Relaxed structures: Pnma ThSe2(100) on Pnnm RuSb2(110)

3 cells of ThSe2(100) on 4 of RuSb2(110), with [001] along [1-10]; the film is strained by −1.3% and −3.7% in the plane and +2.4% along its normal. The learned potential PET-MAD placed the film on the substrate, for up to three pairs of terminations. DFT then relaxed up to 6 Å on each side of the interface, with the rest of the substrate held and the rest of the film rigid, and the same atoms of each slab alone.

The interface (40 Ru, 80 Sb, 72 Se and 36 Th atoms), relaxed in r2SCAN+rVV10:
228
Lattice="0 8.9645 0 -12.8049 0 0 0 0 60.48" pbc="T T F"
Sb -9.603 3.891 7.544
Sb -6.402 3.891 7.544
Sb -3.2 3.891 7.544
Sb 0.001 3.891 7.544
Sb -11.202 8.887 8.487
Sb -8.001 8.887 8.487
Sb -4.799 8.887 8.487
Sb -1.598 8.887 8.487
Ru -11.205 2.451 9.173
Ru -8.003 2.451 9.173
Ru -4.802 2.451 9.173
Ru -1.601 2.451 9.173
Ru -9.603 6.933 9.26
Ru -6.402 6.933 9.26
Ru -3.201 6.933 9.26
Ru 0 6.933 9.26
Sb -11.201 4.994 10.07
Sb -8 4.994 10.07
Sb -4.798 4.994 10.07
Sb -1.597 4.994 10.07
Sb -12.803 1.89 11.234
Sb -9.602 1.89 11.234
Sb -6.401 1.89 11.234
Sb -3.199 1.89 11.234
Sb -9.603 8.002 11.632
Sb -6.402 8.002 11.632
Sb -3.201 8.002 11.632
Sb 0 8.002 11.632
Sb -11.204 4.89 12.9
Sb -8.003 4.89 12.9
Sb -4.802 4.89 12.9
Sb -1.601 4.89 12.9
Ru -9.604 2.922 13.685
Ru -6.403 2.922 13.685
Ru -3.201 2.922 13.685
Ru 0 2.922 13.685
Ru -11.204 7.405 13.685
Ru -8.003 7.405 13.685
Ru -4.802 7.405 13.685
Ru -1.601 7.405 13.685
Sb -11.204 0.955 14.471
Sb -8.003 0.955 14.471
Sb -4.802 0.955 14.471
Sb -1.601 0.955 14.471
Sb -9.604 6.853 15.731
Sb -6.403 6.853 15.731
Sb -3.201 6.853 15.731
Sb 0 6.853 15.731
Sb -9.604 3.994 16.092
Sb -6.403 3.994 16.092
Sb -3.201 3.994 16.092
Sb 0 3.994 16.092
Sb -11.204 0.928 17.352
Sb -8.003 0.928 17.352
Sb -4.802 0.928 17.352
Sb -1.601 0.928 17.352
Ru -11.204 3.442 18.137
Ru -8.003 3.442 18.137
Ru -4.802 3.442 18.137
Ru -1.601 3.442 18.137
Ru -9.604 7.925 18.137
Ru -6.403 7.925 18.137
Ru -3.201 7.925 18.137
Ru 0 7.925 18.137
Sb -11.204 5.957 18.923
Sb -8.003 5.957 18.923
Sb -4.802 5.957 18.923
Sb -1.601 5.957 18.923
Sb -9.604 2.891 20.183
Sb -6.403 2.891 20.183
Sb -3.201 2.891 20.183
Sb 0 2.891 20.183
Sb -9.604 0.032 20.544
Sb -6.403 0.032 20.544
Sb -3.201 0.032 20.544
Sb 0 0.032 20.544
Sb -11.204 5.93 21.804
Sb -8.003 5.93 21.804
Sb -4.802 5.93 21.804
Sb -1.601 5.93 21.804
Ru -9.604 3.962 22.589
Ru -6.403 3.962 22.589
Ru -3.201 3.962 22.589
Ru 0 3.962 22.589
Ru -11.204 8.445 22.589
Ru -8.003 8.445 22.589
Ru -4.802 8.445 22.589
Ru -1.601 8.445 22.589
Sb -11.204 1.994 23.375
Sb -8.003 1.994 23.375
Sb -4.802 1.994 23.375
Sb -1.601 1.994 23.375
Sb 0 7.838 24.574
Sb -9.615 7.873 24.623
Sb -6.402 7.88 24.647
Sb -3.19 7.873 24.622
Sb -9.622 5 25.016
Sb -6.402 4.999 25.004
Sb -3.182 5 25.017
Sb 0 4.983 25.008
Sb -8.026 1.886 26.245
Sb -4.78 1.888 26.244
Sb -11.251 1.964 26.211
Sb -1.555 1.965 26.211
Ru -0.003 8.886 26.89
Ru -9.767 8.942 27.047
Ru -3.042 8.942 27.045
Ru -11.276 4.448 27.114
Ru -8.021 4.401 27.056
Ru -4.785 4.401 27.057
Ru -1.527 4.448 27.115
Ru -6.398 8.922 27.119
Sb -8.043 6.994 27.633
Sb -4.762 6.99 27.635
Sb -11.248 6.948 27.655
Sb -1.56 6.948 27.659
Sb -9.601 3.81 29.049
Sb -3.204 3.808 29.049
Sb -6.403 3.887 29.028
Sb -12.803 3.665 29.236
Se -10.175 1.088 29.318
Se -2.627 1.087 29.316
Se -6.4 1.087 29.427
Se -12.795 7.328 30.325
Se -8.453 7.021 30.386
Se -4.345 7.021 30.386
Th -12.802 1.106 31.348
Th -10.752 5.582 31.562
Th -2.042 5.583 31.555
Th -8.487 0.786 31.674
Th -4.311 0.786 31.674
Th -6.398 5.543 31.877
Se -10.605 2.795 32.259
Se -6.399 2.768 32.346
Se -2.193 2.796 32.257
Se -10.666 8.158 33.102
Se -2.13 8.158 33.098
Se -6.399 8.158 33.236
Se -12.802 5.202 33.734
Se -8.62 5.191 33.771
Se -4.174 5.193 33.769
Se -12.802 1.564 34.411
Se -8.543 1.588 34.549
Se -4.253 1.587 34.548
Th -10.695 3.325 35.385
Th -2.103 3.326 35.384
Th -6.398 3.31 35.456
Th -12.802 7.818 35.452
Th -8.533 7.818 35.452
Th -4.265 7.818 35.452
Se -10.666 6.068 36.303
Se -6.398 6.068 36.303
Se -2.13 6.068 36.303
Se -10.667 0.735 37.118
Se -6.399 0.735 37.118
Se -2.13 0.735 37.118
Se -12.801 3.66 37.618
Se -8.533 3.66 37.618
Se -4.264 3.66 37.618
Se -12.8 7.293 38.435
Se -8.531 7.293 38.435
Se -4.263 7.293 38.435
Th -12.801 1.06 39.347
Th -8.533 1.06 39.347
Th -4.264 1.06 39.347
Th -10.666 5.542 39.284
Th -6.398 5.542 39.284
Th -2.13 5.542 39.284
Se -10.666 2.811 40.197
Se -6.398 2.811 40.197
Se -2.13 2.811 40.197
Se -10.666 8.142 41.013
Se -6.398 8.142 41.013
Se -2.13 8.142 41.013
Se -12.8 5.218 41.513
Se -8.532 5.218 41.513
Se -4.264 5.218 41.513
Se -12.801 1.586 42.329
Se -8.532 1.586 42.329
Se -4.264 1.586 42.329
Th -10.668 3.336 43.179
Th -6.4 3.336 43.179
Th -2.131 3.336 43.179
Th -12.802 7.818 43.242
Th -8.533 7.818 43.242
Th -4.265 7.818 43.242
Se -10.666 6.068 44.092
Se -6.398 6.068 44.092
Se -2.13 6.068 44.092
Se -10.667 0.735 44.907
Se -6.399 0.735 44.907
Se -2.13 0.735 44.907
Se -12.801 3.66 45.408
Se -8.533 3.66 45.408
Se -4.264 3.66 45.408
Se -12.8 7.293 46.224
Se -8.531 7.293 46.224
Se -4.263 7.293 46.224
Th -12.801 1.06 47.137
Th -8.533 1.06 47.137
Th -4.264 1.06 47.137
Th -10.666 5.542 47.074
Th -6.398 5.542 47.074
Th -2.13 5.542 47.074
Se -10.666 2.801 48.11
Se -6.397 2.801 48.11
Se -2.129 2.801 48.11
Se -10.666 8.263 48.642
Se -6.398 8.263 48.642
Se -2.13 8.263 48.642
Se -12.8 5.24 49.285
Se -8.532 5.24 49.285
Se -4.263 5.24 49.285
Se -12.796 1.608 50.55
Se -8.528 1.608 50.55
Se -4.259 1.608 50.55
Th -12.799 7.764 50.753
Th -8.53 7.764 50.753
Th -4.262 7.764 50.753
Th -10.664 3.764 51.146
Th -6.396 3.764 51.146
Th -2.127 3.764 51.146
Se -10.664 6.926 52.351
Se -6.396 6.926 52.351
Se -2.128 6.926 52.351
Se -12.796 4.044 52.954
Se -8.527 4.044 52.954
Se -4.259 4.044 52.954

The strained slab of Pnma ThSe2(100) alone (72 Se and 36 Th atoms), relaxed in r2SCAN+rVV10:
108
Lattice="0 8.9645 0 -12.8049 0 0 0 0 38.4" pbc="T T F"
Se -10.667 0.62 7.493
Se -6.399 0.62 7.493
Se -2.13 0.62 7.493
Se -12.801 6.628 8.211
Se -8.533 6.628 8.21
Se -4.264 6.628 8.21
Th -12.801 0.695 9.302
Th -8.533 0.696 9.302
Th -4.264 0.696 9.302
Th -10.667 5.596 9.73
Th -6.399 5.596 9.73
Th -2.13 5.596 9.73
Se -10.667 2.812 10.028
Se -6.399 2.812 10.028
Se -2.13 2.812 10.028
Se -10.667 8.134 11.164
Se -6.399 8.134 11.164
Se -2.131 8.134 11.164
Se -12.801 5.149 11.821
Se -8.533 5.149 11.821
Se -4.264 5.149 11.821
Se -12.801 1.583 12.341
Se -8.533 1.584 12.341
Se -4.265 1.583 12.341
Th -10.667 3.308 13.297
Th -6.399 3.308 13.297
Th -2.13 3.308 13.297
Th -12.802 7.833 13.397
Th -8.534 7.833 13.397
Th -4.265 7.833 13.397
Se -10.666 6.082 14.247
Se -6.398 6.082 14.247
Se -2.13 6.082 14.247
Se -10.667 0.75 15.062
Se -6.399 0.75 15.062
Se -2.13 0.75 15.062
Se -12.801 3.674 15.563
Se -8.533 3.674 15.563
Se -4.264 3.674 15.563
Se -12.8 7.308 16.38
Se -8.532 7.308 16.38
Se -4.263 7.308 16.38
Th -10.667 5.556 17.229
Th -6.398 5.556 17.229
Th -2.13 5.556 17.229
Th -12.801 1.075 17.292
Th -8.533 1.075 17.292
Th -4.265 1.075 17.292
Se -10.667 2.825 18.142
Se -6.398 2.825 18.142
Se -2.13 2.825 18.142
Se -10.667 8.157 18.957
Se -6.398 8.157 18.957
Se -2.13 8.157 18.957
Se -12.8 5.232 19.458
Se -8.532 5.232 19.458
Se -4.264 5.232 19.458
Se -12.801 1.6 20.273
Se -8.533 1.6 20.273
Se -4.264 1.6 20.273
Th -10.668 3.35 21.124
Th -6.4 3.35 21.124
Th -2.132 3.35 21.124
Th -12.802 7.833 21.186
Th -8.534 7.833 21.186
Th -4.265 7.833 21.186
Se -10.666 6.082 22.037
Se -6.398 6.082 22.037
Se -2.13 6.082 22.037
Se -10.667 0.75 22.852
Se -6.399 0.75 22.852
Se -2.13 0.75 22.852
Se -12.801 3.674 23.353
Se -8.533 3.674 23.353
Se -4.264 3.674 23.353
Se -12.8 7.308 24.169
Se -8.532 7.308 24.169
Se -4.263 7.308 24.169
Th -10.667 5.556 25.018
Th -6.398 5.556 25.018
Th -2.13 5.556 25.018
Th -12.801 1.075 25.081
Th -8.533 1.075 25.081
Th -4.265 1.075 25.081
Se -10.666 2.816 26.055
Se -6.397 2.816 26.055
Se -2.129 2.816 26.055
Se -10.666 8.277 26.586
Se -6.398 8.277 26.586
Se -2.13 8.277 26.586
Se -12.8 5.254 27.23
Se -8.532 5.254 27.23
Se -4.264 5.254 27.23
Se -12.796 1.623 28.495
Se -8.528 1.623 28.495
Se -4.259 1.623 28.495
Th -12.799 7.778 28.698
Th -8.53 7.778 28.698
Th -4.262 7.778 28.698
Th -10.664 3.778 29.091
Th -6.396 3.778 29.091
Th -2.127 3.778 29.091
Se -10.664 6.941 30.296
Se -6.396 6.941 30.296
Se -2.128 6.941 30.296
Se -12.796 4.058 30.899
Se -8.528 4.058 30.899
Se -4.259 4.058 30.899
